Relaxed point defects in HoSeBr (Pmmn)

Each is one defect in a periodic cell, named by the atoms that it adds and removes. Nearby atoms may have rearranged, and its site needn't be the most stable one. Unless it was free, the lattice is the bulk crystal's, which may come from another functional.

One Se vacancy (Br16Ho16Se15, charge +2), relaxed in r2SCAN+rVV10:
47
Lattice="-8.1376 0 7.9226 -8.1376 0 -7.9226 0 -11.1779 7.9226" pbc="T T T"
Br -11.189 -1.402 -3.085
Br -7.116 -1.423 -3.077
Ho -9.418 -6.988 -1.425
Ho -13.209 -1.392 -1.194
Ho -9.164 -1.412 -1.196
Ho -5.071 -1.412 -1.19
Se -9.043 -4.285 -0.743
Se -5.194 -4.291 -0.746
Se -11.148 -6.988 0.758
Se -15.252 -1.472 0.827
Se -11.185 -1.4 0.799
Se -3.048 -1.4 0.807
Se -7.121 -1.327 0.826
Ho -11.196 -4.191 1.143
Ho -3.046 -4.192 1.141
Ho -7.118 -10.057 1.285
Ho -7.116 -3.921 1.285
Br -9.16 -9.73 3.076
Br -5.079 -9.718 3.08
Br -9.157 -4.26 3.077
Br -5.077 -4.255 3.081
Br -13.198 -4.244 3.083
Br -1.037 -4.246 3.078
Br -11.001 -6.988 4.726
Br -3.238 -6.991 4.727
Br -11.188 -1.401 4.842
Br -7.119 -1.38 4.845
Br -7.117 -6.99 4.853
Br -15.255 -6.99 4.995
Ho -12.955 -6.992 6.5
Ho -9.164 -1.391 6.731
Ho -9.083 -6.991 6.803
Ho -5.152 -6.991 6.805
Se -9.143 -9.792 7.094
Se -5.098 -9.795 7.091
Se -9.141 -4.187 7.094
Se -5.095 -4.19 7.091
Se -13.333 -9.696 7.176
Se -0.907 -9.691 7.18
Se -11.221 -6.99 8.681
Se -7.118 -6.989 8.813
Ho -11.184 -9.787 9.066
Ho -3.059 -9.787 9.063
Ho -7.118 -9.749 9.122
Ho -7.117 -4.229 9.122
Br -9.176 -9.737 11.001
Br -5.062 -9.736 11.005

One Se vacancy (Br16Ho16Se15), relaxed in r2SCAN+rVV10:
47
Lattice="-8.1376 0 7.9226 -8.1376 0 -7.9226 0 -11.1779 7.9226" pbc="T T T"
Br -11.188 -1.402 -3.057
Br -7.123 -1.395 -3.048
Ho -9.089 -6.992 -1.129
Ho -13.218 -1.387 -1.14
Ho -9.154 -1.417 -1.141
Ho -5.092 -1.42 -1.138
Se -9.155 -4.213 -0.843
Se -5.092 -4.218 -0.841
Se -11.153 -6.995 0.837
Se -15.25 -1.342 0.85
Se -7.123 -1.457 0.851
Se -11.186 -1.4 0.856
Se -3.049 -1.4 0.853
Ho -7.115 -9.711 1.115
Ho -7.122 -4.266 1.116
Ho -11.186 -4.198 1.135
Ho -3.048 -4.195 1.137
Br -9.13 -9.68 3.024
Br -5.104 -9.7 3.034
Br -9.132 -4.276 3.032
Br -5.106 -4.306 3.027
Br -13.219 -4.189 3.041
Br -1.011 -4.2 3.039
Br -15.256 -6.991 4.836
Br -11.238 -6.981 4.895
Br -7.118 -6.992 4.882
Br -2.997 -6.997 4.894
Br -11.189 -1.401 4.883
Br -7.115 -1.407 4.876
Ho -13.282 -6.99 6.793
Ho -9.169 -6.989 6.78
Ho -5.065 -6.992 6.778
Ho -9.145 -1.385 6.784
Se -13.221 -9.769 7.076
Se -9.162 -9.787 7.072
Se -5.085 -9.799 7.075
Se -1.007 -9.766 7.082
Se -9.153 -4.184 7.078
Se -5.077 -4.195 7.07
Se -7.117 -6.988 8.748
Se -11.219 -6.984 8.76
Ho -11.193 -9.781 9.056
Ho -7.123 -9.805 9.056
Ho -3.054 -9.782 9.057
Ho -7.113 -4.172 9.057
Br -9.155 -9.792 10.96
Br -5.087 -9.782 10.962

One Se vacancy (Br16Ho16Se15, charge +1, atomic moments summing to 0.5 μB), relaxed in r2SCAN+rVV10:
47
Lattice="-8.1376 0 7.9226 -8.1376 0 -7.9226 0 -11.1779 7.9226" pbc="T T T"
Br -11.186 -1.41 -3.076
Br -7.117 -1.411 -3.064
Ho -9.216 -7.002 -1.25
Ho -13.208 -1.41 -1.172
Ho -9.158 -1.419 -1.173
Ho -5.076 -1.421 -1.168
Se -9.112 -4.243 -0.819
Se -5.125 -4.248 -0.818
Se -11.145 -7.003 0.802
Se -15.249 -1.413 0.84
Se -11.184 -1.41 0.826
Se -7.119 -1.416 0.839
Se -3.047 -1.411 0.831
Ho -11.188 -4.204 1.136
Ho -3.043 -4.204 1.135
Ho -7.116 -9.896 1.173
Ho -7.117 -4.117 1.165
Br -9.136 -9.697 3.042
Br -5.096 -9.702 3.047
Br -9.134 -4.294 3.04
Br -5.098 -4.31 3.036
Br -13.206 -4.218 3.056
Br -1.022 -4.226 3.053
Br -11.156 -6.992 4.835
Br -3.074 -7.006 4.837
Br -15.253 -7.004 4.874
Br -7.116 -7 4.869
Br -11.186 -1.408 4.855
Br -7.116 -1.411 4.863
Ho -13.15 -7.003 6.671
Ho -9.128 -7.002 6.789
Ho -5.102 -7.003 6.788
Ho -9.158 -1.408 6.754
Se -13.265 -9.763 7.106
Se -9.149 -9.8 7.08
Se -5.09 -9.806 7.083
Se -0.966 -9.76 7.108
Se -9.143 -4.2 7.083
Se -5.086 -4.205 7.079
Se -11.222 -6.997 8.724
Se -7.115 -7.004 8.777
Ho -11.187 -9.795 9.06
Ho -7.119 -9.794 9.087
Ho -3.052 -9.797 9.059
Ho -7.113 -4.216 9.087
Br -9.163 -9.784 10.975
Br -5.073 -9.78 10.976

Se in place of one Br atom (Br15Ho16Se17, charge +1), relaxed in r2SCAN+rVV10:
48
Lattice="-8.1376 0 7.9226 -8.1376 0 -7.9226 0 -11.1779 7.9226" pbc="T T T"
Br -11.191 -1.397 -3.085
Br -7.124 -1.434 -3.068
Ho -13.21 -1.387 -1.174
Ho -9.167 -1.41 -1.176
Ho -5.073 -1.405 -1.181
Ho -9.035 -6.989 -1.025
Se -9.132 -4.196 -0.789
Se -5.108 -4.195 -0.792
Se -15.259 -1.416 0.82
Se -7.119 -1.377 0.819
Se -3.05 -1.397 0.837
Se -11.1 -6.988 0.937
Se -11.187 -1.396 0.859
Se -7.12 -6.985 1.015
Ho -7.12 -9.818 1.211
Ho -11.175 -4.16 1.196
Ho -7.119 -4.152 1.211
Ho -3.067 -4.161 1.196
Br -13.331 -4.329 2.96
Br -0.909 -4.326 2.958
Br -9.15 -9.75 3.12
Br -5.093 -9.743 3.123
Br -9.145 -4.229 3.121
Br -5.09 -4.222 3.122
Br -11.49 -6.992 4.773
Br -2.754 -6.98 4.774
Br -11.19 -1.397 4.833
Br -15.258 -6.987 4.921
Br -7.116 -1.36 4.855
Se -7.119 -6.986 5.646
Ho -9.628 -6.989 6.676
Ho -4.612 -6.984 6.681
Ho -9.166 -1.39 6.741
Ho -13.342 -6.985 6.898
Se -9.277 -9.789 7.042
Se -4.972 -9.786 7.039
Se -9.269 -4.187 7.041
Se -4.965 -4.185 7.042
Se -13.248 -9.779 7.131
Se -0.997 -9.779 7.133
Se -7.121 -6.986 8.101
Ho -7.121 -9.83 8.888
Se -11.275 -6.983 8.857
Ho -7.119 -4.142 8.889
Ho -11.207 -9.812 9.116
Ho -3.04 -9.81 9.119
Br -9.048 -9.643 10.878
Br -5.196 -9.649 10.884

Se in place of one Br atom (Br15Ho16Se17, charge +3), loosely relaxed in r2SCAN+rVV10:
48
Lattice="-8.1376 0 7.9226 -8.1376 0 -7.9226 0 -11.1779 7.9226" pbc="T T T"
Br -11.172 -1.465 -3.178
Br -7.12 -1.453 -3.12
Ho -13.229 -1.244 -1.337
Ho -9.152 -7.013 -1.242
Ho -9.163 -1.444 -1.24
Ho -5.073 -1.444 -1.243
Se -9.266 -4.234 -0.874
Se -4.976 -4.235 -0.873
Se -11.287 -1.526 0.713
Se -2.951 -1.524 0.714
Se -15.255 -1.431 0.665
Se -7.124 -7.003 0.759
Se -7.117 -1.45 0.755
Se -11.156 -7.016 0.881
Ho -7.124 -4.225 0.95
Ho -7.127 -9.799 1.13
Ho -11.044 -4.258 1.312
Ho -3.203 -4.25 1.31
Br -13.208 -4.231 3.028
Br -1.033 -4.23 3.022
Br -9.119 -9.759 3.063
Br -5.133 -9.773 3.064
Br -9.017 -4.265 3.056
Br -5.222 -4.277 3.063
Br -11.203 -1.471 4.745
Br -7.119 -1.373 4.71
Br -15.258 -6.992 4.799
Br -11.073 -6.979 4.881
Br -3.173 -6.982 4.874
Se -7.096 -4.916 5.608
Ho -9.145 -1.25 6.587
Ho -13.229 -7.012 6.688
Ho -4.982 -7.138 6.943
Se -9.032 -4.229 6.868
Se -5.185 -4.213 6.88
Ho -9.262 -7.141 6.95
Se -13.203 -9.762 7.071
Se -9.165 -9.845 7.108
Se -5.085 -9.842 7.106
Se -1.049 -9.766 7.069
Se -11.22 -7.015 8.809
Se -7.118 -6.995 8.768
Ho -11.226 -9.896 9.128
Ho -7.122 -9.855 9.128
Ho -3.026 -9.894 9.123
Ho -7.119 -4.169 9.164
Br -9.183 -9.833 10.991
Br -5.062 -9.831 10.993

Se in place of one Br atom (Br15Ho16Se17, charge +2, atomic moments summing to 0.7 μB), loosely relaxed in r2SCAN+rVV10:
48
Lattice="-8.1376 0 7.9226 -8.1376 0 -7.9226 0 -11.1779 7.9226" pbc="T T T"
Br -11.138 -1.442 -3.169
Br -7.115 -1.441 -3.104
Ho -13.195 -1.31 -1.311
Ho -9.148 -7.007 -1.216
Ho -9.147 -1.436 -1.214
Ho -5.085 -1.441 -1.214
Se -9.21 -4.228 -0.874
Se -5.012 -4.232 -0.855
Se -15.259 -1.469 0.635
Se -11.229 -1.459 0.748
Se -2.991 -1.474 0.741
Se -7.118 -7.029 0.78
Se -7.115 -1.455 0.782
Se -11.143 -7.024 0.894
Ho -7.129 -4.239 1.032
Ho -7.121 -9.828 1.089
Ho -11.117 -4.224 1.244
Ho -3.153 -4.23 1.291
Br -13.298 -4.21 2.937
Br -0.938 -4.215 2.934
Br -9.106 -9.794 3.031
Br -5.133 -9.799 3.029
Br -9.087 -4.254 3.043
Br -5.182 -4.272 3.075
Br -7.111 -1.346 4.733
Br -15.254 -6.993 4.824
Br -11.237 -1.437 4.752
Br -3.146 -7.051 4.889
Br -11.096 -7.048 4.886
Se -7.182 -4.868 5.921
Ho -9.17 -1.291 6.596
Ho -13.222 -7.014 6.71
Ho -9.242 -7.097 6.947
Se -9.402 -4.223 6.859
Se -4.851 -4.225 6.891
Se -13.199 -9.784 7.046
Se -1.045 -9.778 7.047
Ho -4.987 -7.095 6.959
Se -9.144 -9.824 7.082
Se -5.092 -9.825 7.089
Se -11.22 -7.02 8.813
Se -7.119 -7.041 8.822
Ho -7.116 -4.222 8.912
Ho -11.212 -9.864 9.096
Ho -7.12 -9.86 9.113
Ho -3.031 -9.871 9.098
Br -9.18 -9.831 10.977
Br -5.058 -9.832 10.979

One interstitial Br atom (Br17Ho16Se16, charge -1), relaxed in r2SCAN+rVV10:
49
Lattice="-8.1376 0 7.9226 -8.1376 0 -7.9226 0 -11.1779 7.9226" pbc="T T T"
Br -9.122 -0.105 -5.019
Br -11.223 -1.651 -3.006
Br -7.008 -1.625 -3.004
Ho -9.116 -1.373 -1.186
Ho -13.209 -1.345 -1.153
Ho -5.02 -1.347 -1.15
Ho -9.117 -6.965 -1.108
Se -9.117 -4.169 -0.884
Se -5.049 -4.16 -0.885
Se -11.225 -6.901 0.783
Se -7.004 -6.899 0.782
Se -15.155 -1.411 0.783
Se -3.081 -1.412 0.787
Se -11.133 -1.346 0.808
Se -7.097 -1.347 0.807
Ho -11.16 -4.155 1.088
Ho -7.076 -4.158 1.085
Ho -3.022 -4.156 1.087
Ho -7.246 -9.748 1.415
Br -9.115 -8.204 2.881
Br -13.185 -4.154 3.004
Br -5.049 -4.16 2.999
Br -0.98 -4.224 2.994
Br -9.116 -4.092 2.992
Br -5.023 -9.753 3.117
Br -15.253 -6.99 4.865
Br -2.981 -6.99 4.863
Br -11.212 -6.678 4.914
Br -7.019 -6.692 4.918
Br -11.12 -1.327 4.858
Br -7.117 -1.329 4.863
Ho -9.117 -6.947 6.749
Ho -13.203 -6.978 6.766
Ho -5.026 -6.973 6.769
Ho -9.121 -1.354 6.809
Se -9.118 -9.749 7.014
Se -9.117 -4.152 7.042
Se -5.052 -4.16 7.044
Se -13.294 -9.75 7.175
Se -0.98 -9.751 7.201
Se -4.944 -9.747 7.176
Se -11.138 -6.965 8.737
Se -7.097 -6.966 8.736
Ho -11.185 -9.745 9.033
Ho -7.049 -9.747 9.033
Ho -7.077 -4.157 9.014
Ho -2.851 -9.746 9.34
Br -9.117 -9.749 10.92
Br -5.072 -9.75 11.041

One interstitial Br atom (Br17Ho16Se16, charge +1), relaxed in r2SCAN+rVV10:
49
Lattice="-8.1376 0 7.9226 -8.1376 0 -7.9226 0 -11.1779 7.9226" pbc="T T T"
Br -11.231 -1.513 -2.984
Br -7.183 -1.229 -2.979
Se -6.302 -4.319 -1.224
Ho -9.29 -7.098 -1.129
Ho -5.12 -1.604 -1.109
Ho -13.258 -1.432 -1.082
Ho -9.208 -1.438 -1.082
Se -9.276 -4.289 -0.696
Se -11.226 -7.075 0.922
Se -15.295 -1.508 0.923
Se -11.239 -1.47 0.918
Se -3.105 -1.498 0.934
Se -7.157 -1.449 0.935
Br -7.18 -7.052 0.999
Ho -11.326 -4.268 1.224
Ho -7.156 -10.001 1.292
Ho -2.907 -4.263 1.317
Ho -7.363 -4.094 1.414
Br -5.132 -4.348 2.981
Br -9.199 -9.839 3.135
Br -5.14 -9.729 3.155
Br -13.272 -4.284 3.182
Br -9.364 -4.31 3.237
Br -0.923 -4.289 3.205
Br -11.18 -7.364 4.912
Br -3.126 -7.038 4.929
Br -7.169 -1.507 4.945
Br -11.213 -1.146 4.944
Br -15.33 -7.363 5.003
Br -7.167 -7.042 4.956
Se -12.032 -4.262 6.572
Ho -13.168 -6.941 6.743
Ho -9.213 -1.449 6.841
Ho -9.186 -7.094 6.87
Ho -5.148 -7.123 6.879
Se -5.129 -4.275 7.133
Se -9.201 -9.859 7.202
Se -5.138 -9.899 7.19
Se -13.311 -9.807 7.214
Se -1.033 -9.846 7.234
Se -9.058 -4.268 7.167
Se -11.264 -7.043 8.838
Se -7.164 -7.07 8.865
Ho -3.123 -9.884 9.17
Ho -11.252 -9.846 9.168
Ho -7.158 -9.846 9.188
Ho -7.088 -4.293 9.151
Br -5.133 -9.936 11.083
Br -9.212 -9.83 11.057

One interstitial Br atom (Br17Ho16Se16, charge +3), relaxed in r2SCAN+rVV10:
49
Lattice="-8.1376 0 7.9226 -8.1376 0 -7.9226 0 -11.1779 7.9226" pbc="T T T"
Br -11.236 -1.601 -3.066
Br -7.105 -1.537 -3.127
Ho -9.158 -1.295 -1.28
Ho -5.052 -1.232 -1.299
Se -4.927 -4.161 -1.208
Ho -9.22 -7.243 -1.125
Se -8.952 -4.284 -1.049
Ho -13.108 -1.443 -1.031
Se -6.859 -4.659 0.057
Se -7.113 -1.291 0.675
Se -15.26 -1.605 0.786
Se -11.057 -1.489 0.84
Se -11.194 -7.04 0.854
Se -3.18 -1.479 0.852
Ho -11.211 -4.274 1.115
Br -7.337 -7.435 1.196
Ho -2.95 -4.249 1.156
Ho -7.152 -10.15 1.394
Ho -7.081 -3.048 2.669
Br -13.179 -4.286 3.007
Br -0.977 -4.278 3.043
Br -9.257 -4.503 3.131
Br -9.259 -10.022 3.193
Br -5.057 -9.935 3.189
Br -4.924 -4.513 3.152
Br -11.12 -1.522 4.824
Br -7.173 -7.074 4.879
Br -3.009 -7.095 4.898
Br -7.115 -1.358 4.856
Br -15.273 -7.118 5.003
Br -11.382 -7.133 4.971
Ho -9.241 -7.061 6.74
Ho -5.114 -7.027 6.746
Ho -13.323 -7.095 6.948
Ho -9.266 -1.491 6.882
Se -9.194 -4.267 7.041
Se -5.023 -4.244 7.036
Se -9.213 -9.793 7.129
Se -5.081 -9.757 7.129
Se -13.307 -9.88 7.242
Se -1.017 -9.946 7.212
Se -7.163 -7.024 8.719
Se -11.25 -7.025 8.831
Ho -7.15 -9.722 9.129
Ho -7.093 -4.326 9.061
Ho -11.207 -9.832 9.167
Ho -3.096 -9.838 9.174
Br -9.154 -9.868 11.039
Br -5.142 -9.884 11.039

One interstitial Br atom (Br17Ho16Se16, atomic moments summing to 0.8 μB), relaxed in r2SCAN+rVV10:
49
Lattice="-8.1376 0 7.9226 -8.1376 0 -7.9226 0 -11.1779 7.9226" pbc="T T T"
Br -11.188 -1.329 -3.08
Br -7.156 -1.581 -2.981
Ho -13.22 -1.357 -1.19
Ho -9.139 -6.932 -1.149
Ho -9.171 -1.338 -1.146
Ho -5.087 -1.349 -1.117
Se -9.153 -4.137 -0.858
Se -5.079 -4.133 -0.848
Se -11.178 -6.941 0.848
Se -7.149 -6.883 0.77
Se -15.289 -1.388 0.776
Se -11.16 -1.387 0.776
Se -7.125 -1.329 0.846
Se -3.043 -1.325 0.847
Ho -11.181 -4.146 1.12
Ho -7.128 -4.122 1.121
Ho -3.047 -4.114 1.136
Ho -7.025 -9.697 1.231
Br -4.991 -8.298 2.806
Br -13.213 -4.159 3.03
Br -9.154 -4.133 3.03
Br -5.091 -4.117 3.029
Br -1.016 -4.14 3.039
Br -9.116 -9.728 3.075
Br -15.257 -6.945 4.845
Br -11.179 -6.948 4.846
Br -7.127 -1.324 4.849
Br -7.136 -6.764 4.916
Br -3.016 -6.716 4.934
Br -11.165 -1.492 4.917
Ho -13.22 -6.916 6.731
Ho -9.15 -6.946 6.762
Ho -5.075 -6.923 6.806
Ho -9.152 -1.33 6.767
Se -13.223 -9.727 7.091
Se -9.21 -9.725 7.123
Se -5.086 -9.725 7.056
Se -0.958 -9.724 7.124
Se -9.154 -4.138 7.082
Se -5.092 -4.141 7.073
Se -11.15 -6.879 8.698
Se -7.124 -6.944 8.765
Ho -7.148 -9.727 9.067
Ho -3.021 -9.721 9.065
Ho -7.123 -4.154 9.059
Ho -11.283 -9.753 9.153
Br -13.322 -11.134 10.757
Br -5.083 -9.724 10.947
Br -9.191 -9.721 10.997

One interstitial Br atom (Br17Ho16Se16, charge +2, atomic moments summing to 0.7 μB), loosely relaxed in r2SCAN+rVV10:
49
Lattice="-8.1376 0 7.9226 -8.1376 0 -7.9226 0 -11.1779 7.9226" pbc="T T T"
Br -11.208 -1.539 -2.991
Br -7.163 -1.398 -2.969
Ho -9.278 -7.102 -1.125
Ho -5.109 -1.545 -1.082
Ho -13.255 -1.438 -1.12
Ho -9.2 -1.433 -1.077
Se -6.119 -4.36 -0.927
Se -9.106 -4.285 -0.652
Se -11.235 -7.062 0.906
Se -15.314 -1.519 0.869
Se -11.25 -1.479 0.902
Se -3.092 -1.507 0.925
Br -7.188 -7.066 1.018
Se -7.162 -1.429 0.958
Ho -11.323 -4.268 1.19
Ho -7.162 -9.998 1.303
Ho -2.96 -4.257 1.331
Ho -7.38 -4.033 1.633
Br -9.2 -9.906 3.147
Br -13.295 -4.284 3.139
Br -5.095 -4.348 3.082
Br -5.146 -9.748 3.159
Br -0.974 -4.286 3.17
Br -9.471 -4.308 3.305
Br -11.18 -7.404 4.869
Br -7.17 -7.035 4.922
Br -3.108 -7.018 4.926
Br -7.181 -1.537 4.908
Br -11.239 -1.103 4.923
Br -15.334 -7.234 4.969
Se -11.914 -4.237 6.403
Ho -13.165 -7.034 6.707
Ho -9.19 -7.143 6.821
Ho -5.149 -7.126 6.846
Ho -9.225 -1.39 6.797
Se -9.163 -4.262 7.09
Se -5.157 -4.277 7.115
Se -9.198 -9.871 7.208
Se -5.146 -9.894 7.2
Se -13.319 -9.821 7.202
Se -1.038 -9.828 7.238
Se -11.27 -7.023 8.79
Se -7.185 -7.049 8.822
Ho -7.113 -4.29 9.147
Ho -3.13 -9.871 9.191
Ho -11.26 -9.848 9.177
Ho -7.164 -9.825 9.214
Br -5.139 -9.931 11.099
Br -9.226 -9.788 11.064

One Ho vacancy (Br16Ho15Se16, charge -1, atomic moments summing to 1.3 μB), relaxed in r2SCAN+rVV10:
47
Lattice="-8.1376 0 7.9226 -8.1376 0 -7.9226 0 -11.1779 7.9226" pbc="T T T"
Br -7.11 -1.391 -3.057
Br -11.229 -1.372 -3.039
Ho -9.159 -1.375 -1.17
Ho -5.072 -1.389 -1.159
Ho -9.112 -6.946 -1.099
Ho -13.255 -1.446 -1.1
Se -9.169 -4.163 -0.882
Se -5.06 -4.177 -0.88
Se -11.201 -6.98 0.839
Se -7.132 -7.044 0.822
Se -11.166 -1.41 0.839
Se -7.115 -1.414 0.813
Se -3.058 -1.408 0.846
Se -15.236 -1.345 0.82
Ho -7.121 -4.267 1.085
Ho -11.188 -4.195 1.117
Ho -3.049 -4.194 1.13
Br -9.146 -9.804 2.979
Br -5.082 -9.767 2.991
Br -13.223 -4.197 3.019
Br -9.147 -4.194 3.014
Br -5.096 -4.191 3.02
Br -0.995 -4.201 3.015
Br -11.242 -7.055 4.904
Br -15.249 -6.983 4.878
Br -7.124 -7 4.867
Br -3 -7.022 4.884
Br -7.118 -1.408 4.876
Br -11.128 -1.33 4.903
Ho -13.267 -6.961 6.845
Ho -9.16 -7.004 6.765
Ho -5.07 -7.018 6.751
Ho -9.101 -1.431 6.841
Se -9.173 -4.215 7.045
Se -5.064 -4.23 7.036
Se -13.195 -9.797 7.075
Se -9.209 -9.777 7.091
Se -5.026 -9.793 7.088
Se -1.037 -9.773 7.077
Se -7.115 -6.975 8.734
Se -11.171 -6.981 8.772
Ho -7.115 -9.784 9.01
Ho -7.108 -4.122 9.007
Ho -11.247 -9.787 9.201
Ho -2.989 -9.781 9.198
Br -9.084 -9.779 10.977
Br -5.147 -9.79 10.979

One Ho vacancy (Br16Ho15Se16, charge +1), loosely relaxed in r2SCAN+rVV10:
47
Lattice="-8.1376 0 7.9226 -8.1376 0 -7.9226 0 -11.1779 7.9226" pbc="T T T"
Br -7.116 -1.357 -3.048
Br -11.221 -1.287 -3.039
Ho -9.307 -6.901 -1.317
Ho -9.174 -1.346 -1.182
Ho -5.06 -1.349 -1.178
Ho -13.283 -1.482 -1.12
Se -9.022 -4.202 -0.691
Se -5.214 -4.209 -0.69
Se -7.103 -9.125 0.51
Se -11.13 -6.965 0.782
Se -15.249 -1.382 0.795
Se -11.197 -1.378 0.819
Se -3.031 -1.375 0.822
Se -7.118 -1.265 0.849
Ho -11.194 -4.171 1.173
Ho -3.044 -4.169 1.173
Ho -7.116 -3.853 1.355
Br -9.048 -9.517 2.897
Br -5.183 -9.515 2.906
Br -9.175 -4.255 3.123
Br -13.208 -4.189 3.082
Br -5.058 -4.243 3.127
Br -1.022 -4.194 3.077
Br -11.134 -6.986 4.816
Br -3.116 -7.002 4.802
Br -7.116 -1.395 4.824
Br -15.25 -6.876 4.935
Br -7.12 -6.944 4.888
Br -11.148 -1.277 4.892
Ho -13.073 -6.913 6.631
Ho -9.114 -6.991 6.805
Ho -5.125 -6.996 6.804
Ho -9.079 -1.475 6.805
Se -13.365 -9.688 6.977
Se -0.85 -9.67 6.978
Se -9.205 -9.757 7.121
Se -5.034 -9.764 7.115
Se -9.188 -4.21 7.088
Se -5.049 -4.218 7.085
Se -11.236 -6.964 8.721
Se -7.119 -6.927 8.795
Ho -7.115 -9.676 9.087
Ho -7.114 -4.086 9.087
Ho -11.271 -9.768 9.171
Ho -2.959 -9.766 9.159
Br -9.161 -9.716 10.984
Br -5.065 -9.71 10.981

One Ho vacancy (Br16Ho15Se16, charge +3), loosely relaxed in r2SCAN+rVV10:
47
Lattice="-8.1376 0 7.9226 -8.1376 0 -7.9226 0 -11.1779 7.9226" pbc="T T T"
Br -11.112 -1.292 -3.157
Br -7.12 -1.368 -3.089
Ho -9.422 -6.815 -1.45
Ho -13.15 -1.415 -1.347
Ho -9.137 -1.309 -1.198
Ho -5.096 -1.312 -1.202
Se -9.042 -4.18 -0.723
Se -5.193 -4.19 -0.722
Se -11.105 -6.925 0.743
Se -11.221 -1.336 0.732
Se -3.011 -1.332 0.729
Se -15.254 -1.173 0.65
Se -7.115 -9.966 0.807
Se -7.113 -1.268 0.837
Ho -11.179 -4.111 1.179
Ho -3.051 -4.108 1.171
Ho -7.117 -3.862 1.336
Br -9.014 -9.784 2.91
Br -5.219 -9.786 2.927
Br -9.164 -4.188 3.124
Br -5.062 -4.171 3.117
Br -13.146 -4.164 3.177
Br -1.088 -4.18 3.178
Br -3.28 -6.984 4.745
Br -10.964 -6.96 4.751
Br -7.114 -1.357 4.752
Br -11.255 -1.283 4.767
Br -7.123 -6.941 4.901
Br -15.246 -6.942 5.002
Ho -12.944 -6.83 6.495
Ho -9.213 -1.406 6.573
Ho -9.073 -6.94 6.846
Ho -5.165 -6.943 6.843
Se -13.378 -9.689 7.069
Se -5.079 -9.717 7.142
Se -0.849 -9.677 7.065
Se -9.164 -9.712 7.155
Se -9.04 -4.103 7.226
Se -5.192 -4.11 7.235
Se -11.259 -6.927 8.689
Se -7.117 -6.939 8.903
Ho -3.011 -9.738 9.133
Ho -11.225 -9.741 9.154
Ho -7.113 -9.713 9.175
Ho -7.117 -4.271 9.336
Br -9.19 -9.679 11.045
Br -5.03 -9.672 11.041

One Ho vacancy (Br16Ho15Se16, charge -2, atomic moments summing to 0.6 μB), relaxed in r2SCAN+rVV10:
47
Lattice="-8.1376 0 7.9226 -8.1376 0 -7.9226 0 -11.1779 7.9226" pbc="T T T"
Br -7.114 -1.408 -3.065
Br -11.223 -1.482 -3.021
Ho -9.158 -1.388 -1.168
Ho -5.07 -1.398 -1.166
Ho -9.108 -7.037 -1.072
Ho -13.26 -1.355 -1.069
Se -9.166 -4.191 -0.888
Se -5.066 -4.198 -0.888
Se -11.215 -6.98 0.848
Se -7.118 -7.038 0.842
Se -15.252 -1.35 0.843
Se -11.151 -1.41 0.849
Se -7.109 -1.419 0.814
Se -3.072 -1.411 0.851
Ho -7.119 -4.275 1.059
Ho -11.187 -4.196 1.097
Ho -3.048 -4.194 1.099
Br -13.232 -4.205 2.998
Br -9.138 -4.186 2.996
Br -5.098 -4.184 2.997
Br -0.995 -4.208 2.995
Br -9.276 -9.788 3.124
Br -4.952 -9.784 3.132
Br -15.253 -6.991 4.889
Br -7.119 -6.982 4.86
Br -11.228 -6.917 4.903
Br -3.008 -6.91 4.898
Br -11.141 -1.471 4.903
Br -7.115 -1.399 4.888
Ho -9.162 -6.995 6.758
Ho -5.07 -7.004 6.753
Ho -13.262 -7.044 6.858
Ho -9.103 -1.347 6.856
Se -13.069 -9.789 7.006
Se -1.166 -9.781 7.001
Se -9.168 -4.194 7.036
Se -5.067 -4.202 7.032
Se -9.173 -9.778 7.081
Se -5.061 -9.792 7.076
Se -7.119 -6.97 8.734
Se -11.157 -6.978 8.777
Ho -7.114 -9.784 9.015
Ho -7.114 -4.113 8.98
Ho -11.275 -9.781 9.174
Ho -2.958 -9.786 9.169
Br -9.091 -9.783 10.956
Br -5.138 -9.787 10.957

One Ho vacancy (Br16Ho15Se16, atomic moments summing to 0.6 μB), relaxed in r2SCAN+rVV10:
47
Lattice="-8.1376 0 7.9226 -8.1376 0 -7.9226 0 -11.1779 7.9226" pbc="T T T"
Br -11.218 -1.494 -3.02
Br -7.095 -1.399 -3.041
Ho -9.222 -6.879 -1.261
Ho -9.171 -1.321 -1.193
Ho -5.039 -1.349 -1.178
Ho -13.255 -1.385 -1.067
Se -9.024 -4.176 -0.714
Se -5.212 -4.241 -0.731
Se -7.431 -8.62 0.38
Se -11.133 -6.961 0.808
Se -3.046 -1.391 0.833
Se -15.241 -1.345 0.845
Se -7.101 -1.26 0.839
Se -11.141 -1.386 0.851
Ho -3.057 -4.188 1.133
Ho -11.189 -4.165 1.151
Ho -7.101 -3.853 1.303
Br -5.076 -9.656 3.029
Br -1.025 -4.201 3.033
Br -9.284 -9.838 3.145
Br -9.145 -4.257 3.094
Br -5.069 -4.276 3.098
Br -13.195 -4.153 3.067
Br -3.071 -6.979 4.827
Br -11.155 -6.92 4.804
Br -15.259 -6.824 4.841
Br -7.115 -6.987 4.87
Br -7.103 -1.397 4.876
Br -11.095 -1.262 4.923
Ho -13.136 -7.037 6.607
Ho -9.131 -6.996 6.777
Ho -5.088 -6.981 6.782
Se -13.097 -9.753 6.922
Ho -9.054 -1.456 6.866
Se -0.961 -9.655 6.967
Se -9.174 -9.75 7.109
Se -5.027 -9.761 7.121
Se -9.172 -4.197 7.072
Se -5.044 -4.195 7.081
Se -11.254 -6.963 8.696
Se -7.118 -6.914 8.755
Ho -7.12 -9.659 9.062
Ho -7.096 -4.068 9.065
Ho -11.303 -9.764 9.174
Ho -2.983 -9.761 9.218
Br -9.128 -9.707 10.965
Br -5.118 -9.727 10.989
